Relaxed structures from a DFT study of the reaction N-AlMe(OiPr)* + N → N-AlMe(OCMe2)* + NH (hydrogen abstraction by a radical; following N-H* + AlMe2(OiPr) → N-AlMe(OiPr)* + CH4; the grafted Al is bonded to one N and one NH2 of the surface) on AlN(10-10), with one NH2 on each top Al and one H on each top N

They can include metastable forms, forms that only their symmetry keeps from distorting, and reference structures, such as a clean host or a free molecule. Many lattices were held, and may come from another functional. Learned potentials proposed many of the starting structures, and made any amorphous part.

A slab (49 Al, 4 C, 45 H, 61 N and 1 O atoms, net moment 3 μB), relaxed in r2SCAN+rVV10 with the first 72 atoms held:
160
Lattice="10.556 0 0 -4.6852 8.7729 0 0 0 30" pbc="T T F"
H 1.182 0.505 6
H 3.92 1.971 6
H 6.657 3.428 6
H -1.161 4.895 6
H 1.577 6.352 6
H 4.315 7.818 6
H 2.739 0.37 6.476
H 5.476 1.83 6.475
H 8.215 3.294 6.476
H 0.396 4.754 6.476
H 3.135 6.218 6.476
H 5.872 7.679 6.476
N 1.778 0.233 6.77
N 4.515 1.695 6.77
N 7.253 3.156 6.77
N -0.566 4.62 6.77
N 2.173 6.081 6.771
N 4.91 7.544 6.77
H 8.093 1.277 7.665
H 0.274 2.738 7.665
H 3.012 4.201 7.665
H 5.75 5.662 7.665
H -2.068 7.125 7.665
H 0.67 8.586 7.665
Al 1.391 0.721 8.49
Al 4.128 2.183 8.49
Al 6.866 3.645 8.49
Al -0.952 5.107 8.49
Al 1.786 6.569 8.49
Al 4.524 8.031 8.49
N 8.298 0.921 8.608
N 0.48 2.384 8.607
N 3.218 3.846 8.607
N 5.956 5.308 8.607
N -1.863 6.77 8.607
N 0.875 8.232 8.607
N 3.023 0.95 9.423
N 5.761 2.412 9.423
N -2.057 3.875 9.423
N 0.681 5.337 9.423
N 3.418 6.799 9.423
N -4.4 8.261 9.423
Al 6.633 0.752 9.457
Al 9.371 2.214 9.457
Al 1.553 3.676 9.457
Al 4.29 5.138 9.457
Al 7.028 6.6 9.457
Al -0.79 8.062 9.457
Al 0.003 0.001 11.213
N 6.924 0.212 11.232
Al 2.741 1.463 11.213
N -0.894 1.674 11.232
Al 5.479 2.925 11.213
N 1.844 3.136 11.232
Al -2.339 4.387 11.213
N 4.581 4.598 11.232
Al 0.398 5.849 11.213
N -3.237 6.06 11.232
Al 3.136 7.311 11.213
N -0.499 7.522 11.232
Al 5.278 0.001 12.131
N 1.648 0.214 12.116
Al 8.016 1.463 12.131
N 4.386 1.676 12.116
Al 0.198 2.925 12.131
N 7.124 3.138 12.116
Al 2.936 4.387 12.131
N -0.694 4.6 12.116
Al 5.673 5.849 12.131
N 2.043 6.062 12.116
Al -2.145 7.311 12.131
N 4.781 7.524 12.116
Al 1.378 0.737 13.908
N 8.294 0.945 13.92
Al 4.108 2.193 13.911
N 0.478 2.406 13.916
Al 6.841 3.654 13.908
N 3.215 3.866 13.919
Al -0.975 5.118 13.905
N 5.952 5.329 13.914
Al 1.765 6.579 13.9
N -1.865 6.794 13.92
Al 4.505 8.045 13.903
N 0.87 8.254 13.917
Al 6.643 0.735 14.815
N 3.02 0.948 14.825
Al -1.169 2.2 14.815
N 5.749 2.406 14.815
Al 1.569 3.649 14.816
N 8.485 3.867 14.801
Al 4.313 5.114 14.814
N 0.676 5.327 14.796
Al -3.514 6.579 14.814
N 3.413 6.787 14.791
Al -0.775 8.047 14.82
N -4.4 8.257 14.794
Al -0.002 0.033 16.561
N 6.917 0.22 16.6
Al 2.777 1.481 16.624
N -0.873 1.688 16.601
Al 5.454 2.912 16.611
N 1.856 3.125 16.607
Al 8.191 4.407 16.581
N 4.595 4.592 16.605
Al 0.383 5.877 16.566
N 7.301 6.061 16.602
Al 3.114 7.341 16.557
N -0.5 7.537 16.609
N 1.663 0.184 17.436
N 7.139 3.11 17.429
N -0.686 4.583 17.392
N 2.059 6.034 17.404
N 4.78 7.533 17.379
Al 5.285 0.003 17.541
Al 8.045 1.436 17.515
Al 0.212 2.935 17.53
Al 2.948 4.38 17.476
Al 5.656 5.868 17.527
Al -2.13 7.264 17.527
N 4.392 1.682 17.569
H -0.914 4.998 18.315
H 1.824 6.411 18.337
H 4.543 7.887 18.32
H 1.498 0.447 18.41
H 6.955 3.313 18.422
N 8.405 0.857 19.219
N -1.835 6.611 19.198
N 1.004 8.155 19.217
N 0.473 2.71 19.324
N 3.247 3.86 19.258
N 5.668 5.617 19.324
Al 4.227 2.195 19.409
H 1.953 8.317 19.541
H 9.294 1.199 19.574
H 2.333 3.772 19.712
H 3.804 4.601 19.697
H -2.619 6.282 19.746
H 0.978 1.991 19.824
H 5.937 4.762 19.797
H -1.076 6.891 19.802
H 7.707 1.096 19.914
O 5.795 2.705 20.046
H -0.172 3.144 19.974
H 5.68 6.394 19.972
H 0.393 8.245 20.017
H 2.638 0.213 20.246
C 3.208 1.049 20.668
H 8.289 2.924 20.793
H 2.508 1.652 21.263
H 7.512 4.431 21.302
H 3.885 0.593 21.404
C 6.222 2.692 21.398
C 7.589 3.358 21.51
H 6.322 1.641 21.729
H 5.102 4.433 22.011
N 2.611 8.112 22.017
H 4.247 2.901 22.286
C 5.224 3.388 22.316
H 7.997 3.237 22.517
H 5.576 3.376 23.352

A slab (49 Al, 4 C, 45 H, 61 N and 1 O atoms, net moment 3 μB), relaxed in r2SCAN+rVV10 with the first 72 atoms held:
160
Lattice="10.556 0 0 -4.6852 8.7729 0 0 0 30" pbc="T T F"
H 1.182 0.505 6
H 3.92 1.971 6
H 6.657 3.428 6
H -1.161 4.895 6
H 1.577 6.352 6
H 4.315 7.818 6
H 2.739 0.37 6.476
H 5.476 1.83 6.475
H 8.215 3.294 6.476
H 0.396 4.754 6.476
H 3.135 6.218 6.476
H 5.872 7.679 6.476
N 1.778 0.233 6.77
N 4.515 1.695 6.77
N 7.253 3.156 6.77
N -0.566 4.62 6.77
N 2.173 6.081 6.771
N 4.91 7.544 6.77
H 8.093 1.277 7.665
H 0.274 2.738 7.665
H 3.012 4.201 7.665
H 5.75 5.662 7.665
H -2.068 7.125 7.665
H 0.67 8.586 7.665
Al 1.391 0.721 8.49
Al 4.128 2.183 8.49
Al 6.866 3.645 8.49
Al -0.952 5.107 8.49
Al 1.786 6.569 8.49
Al 4.524 8.031 8.49
N 8.298 0.921 8.608
N 0.48 2.384 8.607
N 3.218 3.846 8.607
N 5.956 5.308 8.607
N -1.863 6.77 8.607
N 0.875 8.232 8.607
N 3.023 0.95 9.423
N 5.761 2.412 9.423
N -2.057 3.875 9.423
N 0.681 5.337 9.423
N 3.418 6.799 9.423
N -4.4 8.261 9.423
Al 6.633 0.752 9.457
Al 9.371 2.214 9.457
Al 1.553 3.676 9.457
Al 4.29 5.138 9.457
Al 7.028 6.6 9.457
Al -0.79 8.062 9.457
Al 0.003 0.001 11.213
N 6.924 0.212 11.232
Al 2.741 1.463 11.213
N -0.894 1.674 11.232
Al 5.479 2.925 11.213
N 1.844 3.136 11.232
Al -2.339 4.387 11.213
N 4.581 4.598 11.232
Al 0.398 5.849 11.213
N -3.237 6.06 11.232
Al 3.136 7.311 11.213
N -0.499 7.522 11.232
Al 5.278 0.001 12.131
N 1.648 0.214 12.116
Al 8.016 1.463 12.131
N 4.386 1.676 12.116
Al 0.198 2.925 12.131
N 7.124 3.138 12.116
Al 2.936 4.387 12.131
N -0.694 4.6 12.116
Al 5.673 5.849 12.131
N 2.043 6.062 12.116
Al -2.145 7.311 12.131
N 4.781 7.524 12.116
Al 1.378 0.736 13.908
N 8.293 0.945 13.92
Al 4.108 2.193 13.91
N 0.477 2.406 13.916
Al 6.841 3.654 13.908
N 3.215 3.866 13.919
Al -0.975 5.118 13.905
N 5.952 5.329 13.915
Al 1.765 6.579 13.9
N -1.866 6.794 13.92
Al 4.505 8.045 13.902
N 0.87 8.254 13.918
Al 6.643 0.736 14.817
N 3.02 0.948 14.824
Al -1.169 2.199 14.816
N 5.748 2.406 14.816
Al 1.569 3.649 14.816
N 8.485 3.867 14.8
Al 4.312 5.114 14.814
N 0.676 5.327 14.795
Al -3.515 6.58 14.813
N 3.413 6.788 14.791
Al -0.775 8.047 14.82
N -4.4 8.257 14.794
Al -0.004 0.034 16.561
N 6.917 0.222 16.602
Al 2.775 1.48 16.621
N -0.874 1.688 16.602
Al 5.452 2.913 16.612
N 1.856 3.124 16.607
Al 8.192 4.408 16.578
N 4.593 4.593 16.607
Al 0.382 5.878 16.565
N 7.301 6.061 16.601
Al 3.113 7.341 16.557
N -0.501 7.538 16.609
N 1.661 0.183 17.435
N 7.138 3.112 17.427
N -0.687 4.584 17.391
N 2.058 6.033 17.402
N 4.778 7.533 17.38
Al 5.286 0.002 17.543
Al 8.045 1.437 17.52
Al 0.212 2.937 17.531
Al 2.945 4.38 17.477
Al 5.656 5.87 17.524
Al -2.13 7.265 17.527
N 4.39 1.681 17.569
H -0.916 4.997 18.315
H 1.82 6.415 18.333
H 4.542 7.898 18.317
H 1.495 0.449 18.409
H 6.961 3.321 18.417
N 8.412 0.865 19.222
N -1.839 6.607 19.198
N 1.007 8.154 19.211
N 0.473 2.714 19.323
N 3.262 3.872 19.262
N 5.664 5.637 19.329
Al 4.195 2.184 19.403
H 9.293 1.224 19.582
H 1.954 8.27 19.555
H 2.36 3.816 19.741
H 3.848 4.611 19.672
H 0.989 2.007 19.827
H 6.037 4.842 19.826
H -2.635 6.314 19.75
H -1.086 6.892 19.807
H 7.709 1.05 19.928
H 5.648 6.44 19.946
H -0.151 3.17 19.977
H 0.399 8.155 20.017
O 5.783 2.67 20.052
H 2.587 0.22 20.225
C 3.172 1.041 20.654
H 8.232 2.971 20.773
H 2.488 1.641 21.269
C 6.164 2.925 21.333
H 7.62 4.53 21.346
H 3.854 0.561 21.369
C 7.559 3.436 21.498
H 6.358 0.953 22.007
H 4.846 4.474 22.053
N 1.718 8.688 22.219
H 4.218 2.833 22.267
C 5.131 3.432 22.288
H 7.936 3.243 22.506
H 5.516 3.43 23.311

A slab (49 Al, 4 C, 44 H, 60 N and 1 O atoms, net moment 1 μB), relaxed in r2SCAN+rVV10 with the first 72 atoms held:
158
Lattice="10.556 0 0 -4.6852 8.7729 0 0 0 30" pbc="T T F"
H 1.182 0.505 6
H 3.92 1.971 6
H 6.657 3.428 6
H -1.161 4.895 6
H 1.577 6.352 6
H 4.315 7.818 6
H 2.739 0.37 6.476
H 5.476 1.83 6.475
H 8.215 3.294 6.476
H 0.396 4.754 6.476
H 3.135 6.218 6.476
H 5.872 7.679 6.476
N 1.778 0.233 6.77
N 4.515 1.695 6.77
N 7.253 3.156 6.77
N -0.566 4.62 6.77
N 2.173 6.081 6.771
N 4.91 7.544 6.77
H 8.093 1.277 7.665
H 0.274 2.738 7.665
H 3.012 4.201 7.665
H 5.75 5.662 7.665
H -2.068 7.125 7.665
H 0.67 8.586 7.665
Al 1.391 0.721 8.49
Al 4.128 2.183 8.49
Al 6.866 3.645 8.49
Al -0.952 5.107 8.49
Al 1.786 6.569 8.49
Al 4.524 8.031 8.49
N 8.298 0.921 8.608
N 0.48 2.384 8.607
N 3.218 3.846 8.607
N 5.956 5.308 8.607
N -1.863 6.77 8.607
N 0.875 8.232 8.607
N 3.023 0.95 9.423
N 5.761 2.412 9.423
N -2.057 3.875 9.423
N 0.681 5.337 9.423
N 3.418 6.799 9.423
N -4.4 8.261 9.423
Al 6.633 0.752 9.457
Al 9.371 2.214 9.457
Al 1.553 3.676 9.457
Al 4.29 5.138 9.457
Al 7.028 6.6 9.457
Al -0.79 8.062 9.457
Al 0.003 0.001 11.213
N 6.924 0.212 11.232
Al 2.741 1.463 11.213
N -0.894 1.674 11.232
Al 5.479 2.925 11.213
N 1.844 3.136 11.232
Al -2.339 4.387 11.213
N 4.581 4.598 11.232
Al 0.398 5.849 11.213
N -3.237 6.06 11.232
Al 3.136 7.311 11.213
N -0.499 7.522 11.232
Al 5.278 0.001 12.131
N 1.648 0.214 12.116
Al 8.016 1.463 12.131
N 4.386 1.676 12.116
Al 0.198 2.925 12.131
N 7.124 3.138 12.116
Al 2.936 4.387 12.131
N -0.694 4.6 12.116
Al 5.673 5.849 12.131
N 2.043 6.062 12.116
Al -2.145 7.311 12.131
N 4.781 7.524 12.116
Al 1.37 0.731 13.908
N 8.294 0.942 13.918
Al 4.103 2.192 13.902
N 0.473 2.403 13.912
Al 6.845 3.654 13.904
N 3.213 3.871 13.921
Al -0.972 5.122 13.904
N 5.955 5.331 13.921
Al 1.767 6.583 13.907
N -1.867 6.794 13.927
Al 4.503 8.042 13.906
N 0.869 8.253 13.92
Al 6.646 0.734 14.814
N 3.012 0.943 14.806
Al -1.17 2.193 14.813
N 5.748 2.405 14.789
Al 1.558 3.657 14.805
N -2.061 3.872 14.801
Al 4.309 5.123 14.812
N 0.672 5.338 14.809
Al -3.512 6.578 14.822
N 3.412 6.794 14.816
Al -0.775 8.048 14.822
N 6.15 8.247 14.811
Al 10.541 0.013 16.584
N 6.923 0.212 16.606
Al 2.755 1.506 16.59
N -0.886 1.667 16.597
Al 5.44 2.916 16.572
N 1.825 3.138 16.583
Al 8.199 4.402 16.575
N 4.594 4.605 16.608
Al 0.391 5.883 16.586
N -3.236 6.062 16.633
Al 3.126 7.335 16.598
N -0.495 7.537 16.628
N 1.652 0.214 17.424
N 7.13 3.112 17.364
N -0.69 4.59 17.422
N 2.059 6.035 17.441
Al 5.262 0.069 17.501
Al 8.032 1.451 17.515
N 4.357 1.718 17.481
Al 0.202 2.907 17.524
Al 2.943 4.352 17.47
Al 5.687 5.803 17.527
Al -2.135 7.317 17.535
N 4.806 7.478 17.469
H 1.495 0.491 18.399
H 6.87 3.252 18.356
H -0.808 4.877 18.401
H 1.902 6.309 18.424
H 4.557 7.883 18.391
N 8.361 0.923 19.231
N 3.185 3.748 19.202
N 5.426 0.084 19.349
N 0.431 2.664 19.312
N -2.107 6.965 19.338
Al 4.357 2.07 19.423
H 2.232 3.485 19.506
N 5.945 5.482 19.484
H 9.265 1.247 19.567
H 6.813 6.077 19.609
H 1.672 8.703 19.73
H 0.835 1.897 19.836
O 5.808 3.059 19.776
H -1.415 6.352 19.768
H 7.698 1.202 19.947
H 8.244 4.014 19.875
H 3.463 4.47 19.862
H 5.195 6.042 19.913
H 0.133 8.231 19.872
H -0.053 3.256 19.982
H -2.176 7.766 19.963
C 6.15 4.222 20.419
H 2.333 0.811 20.625
C 7.635 4.155 20.772
C 3.239 1.364 20.92
H -2.581 5.048 21.3
H 7.788 3.284 21.413
H 2.865 2.186 21.546
H 4.282 4.574 21.527
H 3.791 0.683 21.58
C 5.355 4.465 21.7
H 5.708 5.365 22.211
H 5.5 3.606 22.36

A slab (49 Al, 4 C, 44 H, 60 N and 1 O atoms, net moment 1 μB), relaxed in r2SCAN+rVV10 with the first 72 atoms held:
158
Lattice="10.556 0 0 -4.6852 8.7729 0 0 0 30" pbc="T T F"
H 1.182 0.505 6
H 3.92 1.971 6
H 6.657 3.428 6
H -1.161 4.895 6
H 1.577 6.352 6
H 4.315 7.818 6
H 2.739 0.37 6.476
H 5.476 1.83 6.475
H 8.215 3.294 6.476
H 0.396 4.754 6.476
H 3.135 6.218 6.476
H 5.872 7.679 6.476
N 1.778 0.233 6.77
N 4.515 1.695 6.77
N 7.253 3.156 6.77
N -0.566 4.62 6.77
N 2.173 6.081 6.771
N 4.91 7.544 6.77
H 8.093 1.277 7.665
H 0.274 2.738 7.665
H 3.012 4.201 7.665
H 5.75 5.662 7.665
H -2.068 7.125 7.665
H 0.67 8.586 7.665
Al 1.391 0.721 8.49
Al 4.128 2.183 8.49
Al 6.866 3.645 8.49
Al -0.952 5.107 8.49
Al 1.786 6.569 8.49
Al 4.524 8.031 8.49
N 8.298 0.921 8.608
N 0.48 2.384 8.607
N 3.218 3.846 8.607
N 5.956 5.308 8.607
N -1.863 6.77 8.607
N 0.875 8.232 8.607
N 3.023 0.95 9.423
N 5.761 2.412 9.423
N -2.057 3.875 9.423
N 0.681 5.337 9.423
N 3.418 6.799 9.423
N -4.4 8.261 9.423
Al 6.633 0.752 9.457
Al 9.371 2.214 9.457
Al 1.553 3.676 9.457
Al 4.29 5.138 9.457
Al 7.028 6.6 9.457
Al -0.79 8.062 9.457
Al 0.003 0.001 11.213
N 6.924 0.212 11.232
Al 2.741 1.463 11.213
N -0.894 1.674 11.232
Al 5.479 2.925 11.213
N 1.844 3.136 11.232
Al -2.339 4.387 11.213
N 4.581 4.598 11.232
Al 0.398 5.849 11.213
N -3.237 6.06 11.232
Al 3.136 7.311 11.213
N -0.499 7.522 11.232
Al 5.278 0.001 12.131
N 1.648 0.214 12.116
Al 8.016 1.463 12.131
N 4.386 1.676 12.116
Al 0.198 2.925 12.131
N 7.124 3.138 12.116
Al 2.936 4.387 12.131
N -0.694 4.6 12.116
Al 5.673 5.849 12.131
N 2.043 6.062 12.116
Al -2.145 7.311 12.131
N 4.781 7.524 12.116
Al 1.377 0.736 13.909
N 8.293 0.945 13.92
Al 4.108 2.193 13.911
N 0.477 2.406 13.916
Al 6.841 3.654 13.908
N 3.215 3.866 13.919
Al -0.975 5.118 13.905
N 5.952 5.329 13.914
Al 1.765 6.579 13.9
N -1.865 6.794 13.919
Al 4.504 8.045 13.903
N 0.87 8.254 13.917
Al 6.642 0.735 14.816
N 3.02 0.948 14.825
Al -1.169 2.199 14.815
N 5.748 2.407 14.818
Al 1.569 3.648 14.817
N 8.485 3.867 14.8
Al 4.312 5.114 14.815
N 0.676 5.327 14.795
Al -3.515 6.58 14.813
N 3.413 6.788 14.792
Al -0.775 8.047 14.82
N -4.401 8.257 14.795
Al -0.003 0.033 16.564
N 6.916 0.221 16.6
Al 2.776 1.479 16.624
N -0.874 1.687 16.601
Al 5.451 2.913 16.615
N 1.856 3.123 16.609
Al 8.191 4.408 16.577
N 4.593 4.594 16.608
Al 0.381 5.878 16.565
N 7.302 6.061 16.6
Al 3.113 7.341 16.559
N -0.501 7.538 16.608
N 1.661 0.182 17.437
N 7.137 3.113 17.429
N -0.688 4.583 17.388
N 2.056 6.036 17.406
N 4.779 7.531 17.385
Al 5.285 0.001 17.545
Al 8.044 1.437 17.515
Al 0.21 2.936 17.531
Al 2.944 4.381 17.477
Al 5.66 5.866 17.527
Al -2.129 7.264 17.527
N 4.391 1.681 17.573
H -0.915 4.994 18.313
H 1.818 6.412 18.339
H 4.541 7.891 18.324
H 1.499 0.449 18.411
H 6.967 3.321 18.421
N 8.385 0.868 19.223
N -1.814 6.616 19.196
N 0.995 8.149 19.222
N 0.465 2.722 19.325
N 3.261 3.875 19.261
N 5.683 5.622 19.33
Al 4.194 2.186 19.408
H 9.268 1.218 19.586
H 1.942 8.319 19.55
H 2.359 3.821 19.742
H 3.852 4.609 19.672
H 0.985 2.014 19.826
H 6.066 4.825 19.819
H -2.583 6.335 19.789
H -1.017 6.88 19.757
H 7.672 1.121 19.9
H -0.207 3.126 19.967
H 5.684 6.423 19.95
H 0.383 8.275 20.016
O 5.777 2.639 20.088
H 2.623 0.184 20.242
C 3.163 1.042 20.654
H 2.444 1.634 21.236
H 7.782 4.238 21.202
H 8.177 2.523 21.285
H 3.853 0.625 21.402
C 6.064 2.928 21.393
C 7.487 3.277 21.671
H 4.84 4.628 21.947
H 4.038 3.062 22.121
C 5.001 3.569 22.223
H 7.658 3.379 22.745
H 5.276 3.554 23.281

A slab (49 Al, 4 C, 44 H, 60 N and 1 O atoms, net moment 1 μB), relaxed in r2SCAN+rVV10 with the first 72 atoms held:
158
Lattice="10.556 0 0 -4.6852 8.7729 0 0 0 30" pbc="T T F"
H 1.182 0.505 6
H 3.92 1.971 6
H 6.657 3.428 6
H -1.161 4.895 6
H 1.577 6.352 6
H 4.315 7.818 6
H 2.739 0.37 6.476
H 5.476 1.83 6.475
H 8.215 3.294 6.476
H 0.396 4.754 6.476
H 3.135 6.218 6.476
H 5.872 7.679 6.476
N 1.778 0.233 6.77
N 4.515 1.695 6.77
N 7.253 3.156 6.77
N -0.566 4.62 6.77
N 2.173 6.081 6.771
N 4.91 7.544 6.77
H 8.093 1.277 7.665
H 0.274 2.738 7.665
H 3.012 4.201 7.665
H 5.75 5.662 7.665
H -2.068 7.125 7.665
H 0.67 8.586 7.665
Al 1.391 0.721 8.49
Al 4.128 2.183 8.49
Al 6.866 3.645 8.49
Al -0.952 5.107 8.49
Al 1.786 6.569 8.49
Al 4.524 8.031 8.49
N 8.298 0.921 8.608
N 0.48 2.384 8.607
N 3.218 3.846 8.607
N 5.956 5.308 8.607
N -1.863 6.77 8.607
N 0.875 8.232 8.607
N 3.023 0.95 9.423
N 5.761 2.412 9.423
N -2.057 3.875 9.423
N 0.681 5.337 9.423
N 3.418 6.799 9.423
N -4.4 8.261 9.423
Al 6.633 0.752 9.457
Al 9.371 2.214 9.457
Al 1.553 3.676 9.457
Al 4.29 5.138 9.457
Al 7.028 6.6 9.457
Al -0.79 8.062 9.457
Al 0.003 0.001 11.213
N 6.924 0.212 11.232
Al 2.741 1.463 11.213
N -0.894 1.674 11.232
Al 5.479 2.925 11.213
N 1.844 3.136 11.232
Al -2.339 4.387 11.213
N 4.581 4.598 11.232
Al 0.398 5.849 11.213
N -3.237 6.06 11.232
Al 3.136 7.311 11.213
N -0.499 7.522 11.232
Al 5.278 0.001 12.131
N 1.648 0.214 12.116
Al 8.016 1.463 12.131
N 4.386 1.676 12.116
Al 0.198 2.925 12.131
N 7.124 3.138 12.116
Al 2.936 4.387 12.131
N -0.694 4.6 12.116
Al 5.673 5.849 12.131
N 2.043 6.062 12.116
Al -2.145 7.311 12.131
N 4.781 7.524 12.116
Al 1.377 0.736 13.908
N 8.293 0.945 13.92
Al 4.107 2.193 13.911
N 0.477 2.406 13.916
Al 6.84 3.654 13.908
N 3.215 3.866 13.919
Al -0.975 5.118 13.905
N 5.952 5.329 13.915
Al 1.764 6.58 13.9
N -1.866 6.794 13.92
Al 4.504 8.045 13.903
N 0.87 8.254 13.918
Al 6.642 0.736 14.818
N 3.019 0.948 14.824
Al -1.17 2.199 14.817
N 5.747 2.407 14.816
Al 1.569 3.649 14.816
N 8.485 3.867 14.8
Al 4.312 5.114 14.815
N 0.676 5.327 14.795
Al -3.515 6.58 14.814
N 3.412 6.788 14.792
Al -0.775 8.047 14.82
N -4.401 8.257 14.794
Al -0.005 0.033 16.562
N 6.915 0.222 16.602
Al 2.774 1.479 16.622
N -0.876 1.687 16.603
Al 5.451 2.912 16.613
N 1.855 3.124 16.607
Al 8.191 4.408 16.578
N 4.592 4.594 16.608
Al 0.381 5.878 16.565
N 7.3 6.061 16.601
Al 3.112 7.342 16.558
N -0.501 7.538 16.608
N 1.66 0.183 17.435
N 7.137 3.112 17.427
N -0.688 4.583 17.39
N 2.056 6.036 17.405
N 4.778 7.532 17.382
Al 5.284 0.002 17.545
Al 8.042 1.437 17.523
Al 0.211 2.936 17.53
Al 2.943 4.382 17.477
Al 5.657 5.868 17.527
Al -2.131 7.264 17.527
N 4.388 1.681 17.57
H -0.915 4.996 18.314
H 1.818 6.414 18.337
H 4.541 7.892 18.321
H 1.496 0.448 18.409
H 6.953 3.318 18.418
N 8.403 0.868 19.228
N -1.819 6.617 19.196
N 1.001 8.147 19.219
N 0.477 2.716 19.322
N 3.26 3.879 19.263
N 5.67 5.635 19.332
Al 4.194 2.192 19.404
H 1.946 8.324 19.547
H 9.296 1.205 19.577
H 2.358 3.824 19.742
H 3.852 4.614 19.672
H 1.001 2.011 19.822
H 6.044 4.836 19.825
H -2.589 6.314 19.778
H -1.032 6.884 19.769
H 7.713 1.094 19.937
H 5.696 6.442 19.944
O 5.784 2.665 20.042
H -0.167 3.145 19.976
H 0.389 8.266 20.015
H 2.601 0.209 20.238
C 3.173 1.046 20.655
H 8.229 2.997 20.737
H 2.48 1.646 21.259
C 6.171 2.916 21.326
H 3.861 0.593 21.382
H 7.619 4.53 21.377
C 7.564 3.43 21.488
H 4.863 4.465 22.068
H 4.227 2.826 22.267
C 5.145 3.417 22.288
H 7.96 3.201 22.481
H 5.534 3.402 23.309
